Relaxed crystal structures

Ca2CuO2Br (R-3m), relaxed in HSE06:
{"group": "R-3m", "cell": {"a": 3.771, "c": 28.019}, "sites": [["Ca", "6c", 0, 0, 0.2462], ["Cu", "3a", 0, 0, 0], ["O", "6c", 0, 0, 0.0647], ["Br", "3b", 0, 0, 0.5]]}

CuMgTeI (P-421m), relaxed in HSE06:
{"group": "P-42_1m", "cell": {"a": 6.336, "c": 12.459}, "sites": [["Cu", "2a", 0, 0, 0], ["Cu", "2c", 0, 0.5, 0.2613], ["Mg", "2b", 0, 0, 0.5], ["Mg", "2c", 0, 0.5, 0.7481], ["Te", "4e", 0.2427, 0.7427, 0.3667], ["I", "4e", 0.258, 0.758, 0.8839]]}

LiCuMg2Te2I2 (P-421m), relaxed in HSE06:
{"group": "P-42_1m", "cell": {"a": 6.415, "c": 12.624}, "sites": [["Li", "2a", 0, 0, 0], ["Cu", "2c", 0, 0.5, 0.2712], ["Mg", "2b", 0, 0, 0.5], ["Mg", "2c", 0, 0.5, 0.7417], ["Te", "4e", 0.2435, 0.7435, 0.3705], ["I", "4e", 0.2555, 0.7555, 0.8742]]}

NaY2CuO4 (P-3m1), relaxed in HSE06:
{"group": "P-3m1", "cell": {"a": 3.455, "c": 11.236}, "sites": [["Cu", "1a", 0, 0, 0], ["Na", "1b", 0, 0, 0.5], ["Y", "2d", "1/3", "2/3", 0.2559], ["O", "2c", 0, 0, 0.1622], ["O", "2d", "1/3", "2/3", 0.6419]]}
